Relaxed structures: BaAu3Si

One point defect at a time was put into BaAu3Si: Au vacancy (8-fold site); Si-on-Au antisite (8-fold site); Ba-on-Au antisite (8-fold site). The perfect cell has 30 atoms. Its lattice was held, and the atoms relaxed.

BaAu3Si (C2/m), relaxed in r2SCAN:
{"group": "C2/m", "cell": {"a": 9.233, "b": 9.233, "c": 5.341, "beta": 90.0}, "sites": [["Au", "2c", 0, 0, 0.5], ["Au", "2d", 0, 0.5, 0.5], ["Au", "4f", 0.25, 0.25, 0.5], ["Au", "4i", 0.2499, 0.5, 0.8445], ["Ba", "4g", 0, 0.2499, 0], ["Si", "4i", 0.25, 0, 0.6953]]}

A neutral Au vacancy (8-fold site) in BaAu3Si (C2/m), 30-atom cell, relaxed in r2SCAN:
{"group": "C2/m", "cell": {"a": 14.118, "b": 9.233, "c": 10.666, "beta": 100.79}, "sites": [["Au", "2d", 0, 0.5, 0.5], ["Au", "4e", 0.25, 0.25, 0], ["Au", "4i", 0.0233, 0, 0.7724], ["Au", "4i", 0.1258, 0.5, 0.8876], ["Au", "4i", 0.1692, 0.5, 0.1728], ["Au", "4i", 0.1808, 0, 0.1534], ["Au", "4i", 0.2036, 0.5, 0.4553], ["Au", "8j", 0.0833, 0.2492, 0.3418], ["Ba", "4g", 0, 0.2451, 0], ["Ba", "8j", 0.1633, 0.2476, 0.6646], ["Si", "4i", 0.0228, 0.5, 0.2716], ["Si", "4i", 0.1516, 0, 0.3725], ["Si", "4i", 0.1818, 0, 0.918]]}

A neutral Au vacancy (8-fold site) in BaAu3Si (C2/m), 30-atom cell, relaxed in PBEsol:
{"group": "C2/m", "cell": {"a": 13.994, "b": 9.079, "c": 10.525, "beta": 100.06}, "sites": [["Au", "2d", 0, 0.5, 0.5], ["Au", "4e", 0.25, 0.25, 0], ["Au", "4i", 0.0206, 0, 0.7707], ["Au", "4i", 0.1295, 0.5, 0.8913], ["Au", "4i", 0.169, 0.5, 0.1721], ["Au", "4i", 0.1783, 0, 0.1542], ["Au", "4i", 0.2012, 0.5, 0.4524], ["Au", "8j", 0.0837, 0.2507, 0.3414], ["Ba", "4g", 0, 0.2453, 0], ["Ba", "8j", 0.1635, 0.2481, 0.6651], ["Si", "4i", 0.0186, 0.5, 0.2668], ["Si", "4i", 0.1535, 0, 0.3785], ["Si", "4i", 0.1787, 0, 0.9163]]}

A neutral Si-on-Au antisite (8-fold site) in BaAu3Si (C2/m), 30-atom cell, relaxed in r2SCAN:
{"group": "C2/m", "cell": {"a": 14.118, "b": 9.233, "c": 10.666, "beta": 100.79}, "sites": [["Au", "2d", 0, 0.5, 0.5], ["Au", "4e", 0.25, 0.25, 0], ["Au", "4i", 0.034, 0, 0.767], ["Au", "4i", 0.1299, 0.5, 0.8815], ["Au", "4i", 0.1657, 0.5, 0.1612], ["Au", "4i", 0.1705, 0, 0.1672], ["Au", "4i", 0.1944, 0.5, 0.4489], ["Au", "8j", 0.0741, 0.247, 0.3576], ["Ba", "4g", 0, 0.2438, 0], ["Ba", "8j", 0.175, 0.2473, 0.671], ["Si", "2c", 0, 0, 0.5], ["Si", "4i", 0.0239, 0.5, 0.2685], ["Si", "4i", 0.1547, 0, 0.3946], ["Si", "4i", 0.1817, 0, 0.9325]]}

A neutral Si-on-Au antisite (8-fold site) in BaAu3Si (C2/m), 30-atom cell, relaxed in PBEsol:
{"group": "C2/m", "cell": {"a": 13.994, "b": 9.079, "c": 10.525, "beta": 100.06}, "sites": [["Au", "2d", 0, 0.5, 0.5], ["Au", "4e", 0.25, 0.25, 0], ["Au", "4i", 0.0323, 0, 0.7656], ["Au", "4i", 0.1346, 0.5, 0.883], ["Au", "4i", 0.1656, 0.5, 0.1597], ["Au", "4i", 0.166, 0, 0.1689], ["Au", "4i", 0.1923, 0.5, 0.4435], ["Au", "8j", 0.0731, 0.2474, 0.3585], ["Ba", "4g", 0, 0.2455, 0], ["Ba", "8j", 0.1755, 0.2485, 0.6716], ["Si", "2c", 0, 0, 0.5], ["Si", "4i", 0.0204, 0.5, 0.2643], ["Si", "4i", 0.1566, 0, 0.4024], ["Si", "4i", 0.1784, 0, 0.9329]]}

A neutral Ba-on-Au antisite (8-fold site) in BaAu3Si (C2/m), 30-atom cell, relaxed in r2SCAN:
{"group": "C2/m", "cell": {"a": 14.118, "b": 9.233, "c": 10.666, "beta": 100.79}, "sites": [["Au", "2d", 0, 0.5, 0.5], ["Au", "4e", 0.25, 0.25, 0], ["Au", "4i", 0.0208, 0, 0.7905], ["Au", "4i", 0.1246, 0.5, 0.8957], ["Au", "4i", 0.1691, 0.5, 0.1794], ["Au", "4i", 0.1812, 0, 0.139], ["Au", "4i", 0.2067, 0.5, 0.4538], ["Au", "8j", 0.0867, 0.2512, 0.3371], ["Ba", "2c", 0, 0, 0.5], ["Ba", "4g", 0, 0.2514, 0], ["Ba", "8j", 0.1691, 0.2613, 0.6762], ["Si", "4i", 0.0199, 0.5, 0.271], ["Si", "4i", 0.165, 0, 0.3577], ["Si", "4i", 0.1843, 0, 0.9113]]}

A neutral Ba-on-Au antisite (8-fold site) in BaAu3Si (C2/m), 30-atom cell, relaxed in PBEsol:
{"group": "C2/m", "cell": {"a": 13.994, "b": 9.079, "c": 10.525, "beta": 100.06}, "sites": [["Au", "2d", 0, 0.5, 0.5], ["Au", "4e", 0.25, 0.25, 0], ["Au", "4i", 0.0178, 0, 0.7903], ["Au", "4i", 0.1287, 0.5, 0.8959], ["Au", "4i", 0.1687, 0.5, 0.1757], ["Au", "4i", 0.1781, 0, 0.1419], ["Au", "4i", 0.2003, 0.5, 0.4496], ["Au", "8j", 0.088, 0.2504, 0.335], ["Ba", "2c", 0, 0, 0.5], ["Ba", "4g", 0, 0.2534, 0], ["Ba", "8j", 0.1682, 0.2587, 0.6755], ["Si", "4i", 0.0171, 0.5, 0.2676], ["Si", "4i", 0.1706, 0, 0.3666], ["Si", "4i", 0.1808, 0, 0.9117]]}
